Relaxed structures: In0.4375Ga0.5625As/In0.3125Ga0.6875As on In0.375Ga0.625As(110)

Each layer is strained to the substrate's lattice, and an alloy is one quasirandom cell.

Bulk In0.4375Ga0.5625As, strained in its (110) plane (16 As, 9 Ga and 7 In atoms), relaxed in r2SCAN+rVV10:
32
Lattice="8.2222 0 0 0 11.628 0 0 0 8.2869" pbc="T T T"
As 2.148 4.331 0.928
As 6.166 10.049 0.931
In 4.15 0.053 0.998
In 8.182 0.053 1.002
As 6.083 4.222 1.038
Ga 4.153 5.745 0.994
In 8.191 5.77 1
As 2.055 10.167 1.043
As 4.113 7.06 3.109
As 4.215 1.451 3.209
As 8.117 1.475 3.2
In 2.069 2.939 3.156
Ga 6.151 2.924 3.161
As 0.002 7.151 3.217
In 2.081 8.699 3.174
In 6.144 8.696 3.165
Ga 4.143 0.065 5.216
Ga 8.182 0.071 5.219
As 6.165 4.354 5.182
Ga 4.145 5.766 5.206
Ga 8.184 5.773 5.216
As 2.063 10.378 5.184
As 2.052 4.465 5.283
As 6.15 10.258 5.289
As 4.11 1.564 7.146
As 8.122 7.267 7.14
As -0.001 1.586 7.163
Ga 2.069 2.949 7.196
Ga 6.152 2.936 7.204
As 4.217 7.177 7.232
In 2.08 8.705 7.193
Ga 6.149 8.694 7.195

Bulk In0.3125Ga0.6875As, strained in its (110) plane (16 As, 11 Ga and 5 In atoms), relaxed in r2SCAN+rVV10:
32
Lattice="8.2222 0 0 0 11.628 0 0 0 8.1621" pbc="T T T"
As 2.052 10.09 0.924
As 6.148 4.366 1.006
Ga 4.14 5.809 1.019
Ga 8.186 5.811 1.019
As 6.165 9.975 1.033
In 4.147 11.622 1.028
In 8.182 11.624 1.03
As 2.065 4.473 1.109
As 0.005 1.636 3.063
Ga 2.073 2.996 3.08
Ga 6.151 2.98 3.078
As 4.212 7.163 3.062
As 8.119 7.187 3.073
In 2.07 8.646 3.081
Ga 6.149 8.631 3.077
As 4.111 1.544 3.152
As 2.057 4.497 5.016
As 6.164 4.389 5.116
Ga 4.143 5.811 5.102
Ga 8.188 5.812 5.101
As 6.079 10.066 5.085
Ga 4.153 11.625 5.1
In 8.191 11.624 5.095
As 2.153 10.183 5.193
As 4.222 1.476 7.051
As 8.117 1.569 7.144
In 2.079 2.977 7.129
Ga 6.148 2.976 7.126
As 0 7.243 7.124
As 4.109 7.22 7.139
Ga 2.073 8.65 7.119
Ga 6.15 8.635 7.123

A superlattice of the two layers (64 As, 40 Ga and 24 In atoms), relaxed in r2SCAN:
128
Lattice="8.2222 0 0 0 11.628 0 0 0 32.8981" pbc="T T T"
As 6.169 9.982 0.932
As 2.054 10.06 0.938
In 8.189 5.829 0.998
In 4.149 11.6 1.012
As 6.07 4.28 1.062
As 2.154 4.419 1.058
Ga 4.144 5.809 1.06
In 8.185 11.602 1.066
As 4.209 1.427 3.199
As 8.117 1.455 3.224
In 2.066 2.925 3.203
Ga 6.147 2.917 3.155
As 4.119 7.088 3.177
In 2.076 8.703 3.16
In 6.151 8.701 3.21
As 8.221 7.156 3.251
Ga 4.141 0.072 5.233
As 6.163 4.336 5.192
Ga 4.145 5.755 5.24
Ga 8.182 5.759 5.239
As 2.06 10.38 5.176
Ga 8.183 0.08 5.254
As 2.052 4.452 5.326
As 6.152 10.269 5.323
As 0.001 1.588 7.193
As 4.108 1.562 7.172
Ga 6.151 2.935 7.223
Ga 2.07 2.951 7.244
As 8.12 7.254 7.169
In 2.079 8.697 7.186
Ga 6.148 8.689 7.22
As 4.217 7.17 7.257
As 6.165 10.038 9.249
In 4.149 0.042 9.306
In 8.182 0.041 9.301
As 6.085 4.223 9.342
As 2.148 4.33 9.262
Ga 4.153 5.743 9.306
In 8.192 5.776 9.336
As 2.054 10.155 9.328
As 4.114 7.066 11.407
As 4.218 1.43 11.527
As 8.115 1.466 11.49
In 2.072 2.923 11.479
Ga 6.148 2.914 11.455
In 2.085 8.704 11.474
In 6.144 8.7 11.497
As 0.005 7.158 11.562
Ga 8.184 0.066 13.502
As 6.165 4.358 13.46
Ga 4.145 5.768 13.492
As 2.059 10.367 13.494
Ga 4.147 0.061 13.553
As 2.055 4.46 13.599
Ga 8.186 5.769 13.559
As 6.162 10.241 13.639
As 8.217 1.589 15.422
As 4.116 1.593 15.467
Ga 2.055 2.972 15.534
Ga 6.168 2.961 15.483
As 4.207 7.188 15.502
In 2.05 8.679 15.497
As 8.122 7.176 15.565
Ga 6.168 8.67 15.559
In 8.176 0.065 17.541
Ga 4.144 5.754 17.529
In 4.149 0.064 17.589
As 6.157 4.318 17.559
As 2.06 4.386 17.557
Ga 8.182 5.754 17.589
As 6.162 10.03 17.599
As 2.051 10.191 17.6
As 8.221 1.652 19.612
Ga 2.075 3.002 19.603
As 4.205 7.14 19.572
As 8.123 7.177 19.611
Ga 6.143 8.628 19.609
As 4.117 1.563 19.733
Ga 6.151 2.985 19.656
In 2.072 8.641 19.666
As 2.054 4.505 21.54
Ga 4.14 5.82 21.642
Ga 8.189 5.825 21.65
As 6.077 10.054 21.626
In 8.191 11.613 21.629
As 6.164 4.406 21.679
Ga 4.156 11.62 21.655
As 2.156 10.178 21.772
As 4.225 1.478 23.602
As 8.114 1.562 23.686
In 2.077 2.972 23.652
Ga 6.15 2.98 23.682
As 4.108 7.223 23.691
As 0.002 7.251 23.671
Ga 6.149 8.637 23.669
Ga 2.073 8.656 23.697
In 4.146 0.005 25.745
As 6.151 4.369 25.728
Ga 4.139 5.808 25.734
Ga 8.187 5.812 25.711
As 6.162 9.984 25.732
As 2.052 10.099 25.66
In 8.181 0.006 25.754
As 2.063 4.47 25.798
As 0.006 1.639 27.799
Ga 2.07 3.009 27.781
Ga 6.157 2.989 27.808
As 4.211 7.161 27.785
As 8.119 7.186 27.756
In 2.068 8.648 27.809
Ga 6.149 8.632 27.767
As 4.111 1.566 27.859
As 2.055 4.501 29.722
Ga 4.155 0.011 29.789
In 8.191 0.008 29.848
Ga 4.145 5.809 29.833
Ga 8.188 5.82 29.782
As 6.072 10.088 29.755
As 6.167 4.389 29.858
As 2.163 10.203 29.909
As 0.003 7.333 31.723
As 4.221 1.449 31.762
In 2.094 2.951 31.812
Ga 2.1 8.672 31.83
Ga 6.133 8.656 31.773
As 8.118 1.573 31.923
Ga 6.128 2.963 31.872
As 4.121 7.211 31.883
